Relaxed structures: Fm-3m ZrC(100) on I-42m Cu2WS4(001)

5 cells of ZrC(100) on 2 of Cu2WS4(001), with [031] along [110]; the film is strained by +2.6% and +2.6% in the plane and −0.9% along its normal. The learned potential PET-MAD placed the film on the substrate, for up to three pairs of terminations. DFT then relaxed up to 6 Å on each side of the interface, with the rest of the substrate held and the rest of the film rigid, and the same atoms of each slab alone.

The interface (25 C, 16 Cu, 32 S, 8 W and 25 Zr atoms), relaxed in r2SCAN+rVV10:
106
Lattice="5.3975 5.3975 0 -5.3975 5.3975 0 0 0 43.2" pbc="T T F"
S 1.407 1.408 6.602
S -1.409 3.987 6.602
S 3.988 3.987 6.602
S 1.407 6.806 6.602
Cu 0 2.694 7.905
W 2.698 2.698 7.889
Cu -2.701 5.398 7.901
Cu 2.697 5.398 7.901
Cu 0 8.092 7.905
W 2.698 8.096 7.889
S 1.409 3.984 9.188
S -1.416 6.807 9.188
S 3.982 6.808 9.188
S 1.409 9.381 9.188
S 1.288 1.288 11.72
S -1.288 4.109 11.72
S 4.109 4.109 11.72
S 1.288 6.685 11.72
W 0 0 13.008
Cu 0 2.699 13.008
Cu -2.699 5.397 13.008
W 0 5.397 13.008
Cu 2.699 5.397 13.008
Cu 0 8.096 13.008
S -1.288 1.288 14.297
S -4.109 4.109 14.297
S 1.288 4.109 14.297
S -1.288 6.685 14.297
S 1.411 1.411 16.772
S -1.411 3.987 16.772
S 3.987 3.987 16.772
S 1.411 6.808 16.772
W -2.699 2.699 18.061
Cu 0 2.699 18.061
W 2.699 2.699 18.061
Cu -2.699 5.397 18.061
Cu 2.699 5.397 18.061
Cu 0 8.096 18.061
S -1.411 1.411 19.349
S -3.987 3.987 19.349
S 1.411 3.987 19.349
S -1.411 6.808 19.349
S 1.223 1.354 21.826
S -1.322 4.12 21.808
S 1.379 6.651 21.893
S -1.289 9.461 21.904
Cu -2.701 5.49 23.048
W -5.38 5.392 23.124
W -0.028 5.408 23.096
Cu -0.094 2.696 23.162
Cu 0.098 8.103 23.157
Cu 2.687 5.304 23.265
S -4.011 4.162 24.415
S -1.28 6.725 24.404
S 1.134 4.108 24.527
S 4.127 6.615 24.514
C 1.276 1.471 27.325
C -1.989 2.565 27.343
Zr 0.203 3.624 27.333
Zr -3.054 4.688 27.333
Zr 4.486 5.787 27.334
C 0.162 8.995 27.346
C 2.384 4.718 27.354
C -0.883 5.757 27.351
Zr 1.267 6.864 27.381
Zr -1.955 7.932 27.351
Zr 1.267 1.46 29.599
Zr -1.963 2.546 29.612
C 0.192 3.624 29.587
C -3.054 4.703 29.586
Zr 2.35 4.698 29.614
Zr -0.894 5.776 29.615
C 4.51 5.786 29.592
C 1.269 6.859 29.59
C -1.969 7.935 29.59
Zr 0.189 9.024 29.613
C 1.269 1.463 31.935
C -1.969 2.543 31.935
Zr 0.19 3.622 31.935
Zr -3.049 4.702 31.935
C 2.349 4.702 31.935
C -0.89 5.781 31.935
Zr 4.508 5.781 31.935
Zr 1.269 6.861 31.935
Zr -1.969 7.94 31.935
C 0.19 9.02 31.935
Zr 1.268 1.465 34.236
Zr -1.97 2.544 34.236
Zr 2.348 4.703 34.236
Zr -0.891 5.783 34.236
Zr 0.189 9.021 34.236
C 0.185 3.621 34.27
C -3.053 4.7 34.27
C 4.503 5.78 34.27
C 1.265 6.859 34.27
C -1.974 7.939 34.27
Zr 0.185 3.622 36.498
Zr -3.053 4.701 36.498
Zr 4.503 5.781 36.498
Zr 1.265 6.86 36.498
Zr -1.974 7.94 36.498
C 1.268 1.461 36.564
C -1.971 2.54 36.564
C 2.347 4.699 36.564
C -0.891 5.779 36.564
C 0.188 9.017 36.564

The strained slab of Fm-3m ZrC(100) alone (25 C and 25 Zr atoms), relaxed in r2SCAN+rVV10:
50
Lattice="5.3975 5.3975 0 -5.3975 5.3975 0 0 0 22.4" pbc="T T F"
C 1.268 1.466 6.598
C -1.97 2.546 6.598
Zr 0.188 3.625 6.632
Zr -3.05 4.705 6.632
C 2.347 4.705 6.598
C -0.891 5.784 6.598
Zr 4.506 5.784 6.632
Zr 1.268 6.864 6.632
Zr -1.971 7.943 6.632
C 0.188 9.023 6.598
Zr 1.268 1.467 8.878
Zr -1.97 2.546 8.878
C 0.188 3.625 8.856
C -3.05 4.705 8.856
Zr 2.348 4.705 8.878
Zr -0.891 5.785 8.878
C 4.506 5.784 8.856
C 1.268 6.864 8.856
C -1.971 7.943 8.856
Zr 0.189 9.023 8.878
C 1.268 1.467 11.201
C -1.971 2.546 11.201
Zr 0.188 3.626 11.201
Zr -3.05 4.705 11.201
C 2.347 4.705 11.201
C -0.891 5.785 11.201
Zr 4.506 5.785 11.201
Zr 1.268 6.864 11.201
Zr -1.971 7.944 11.201
C 0.188 9.023 11.201
Zr 1.267 1.468 13.502
Zr -1.971 2.548 13.502
C 0.184 3.624 13.536
C -3.054 4.704 13.536
Zr 2.347 4.707 13.502
Zr -0.892 5.786 13.502
C 4.502 5.783 13.536
C 1.264 6.863 13.536
C -1.975 7.942 13.536
Zr 0.188 9.025 13.502
C 1.266 1.464 15.831
C -1.972 2.544 15.831
Zr 0.184 3.625 15.764
Zr -3.054 4.705 15.764
C 2.346 4.703 15.831
C -0.893 5.782 15.831
Zr 4.502 5.784 15.764
Zr 1.264 6.864 15.764
Zr -1.975 7.943 15.764
C 0.187 9.021 15.831
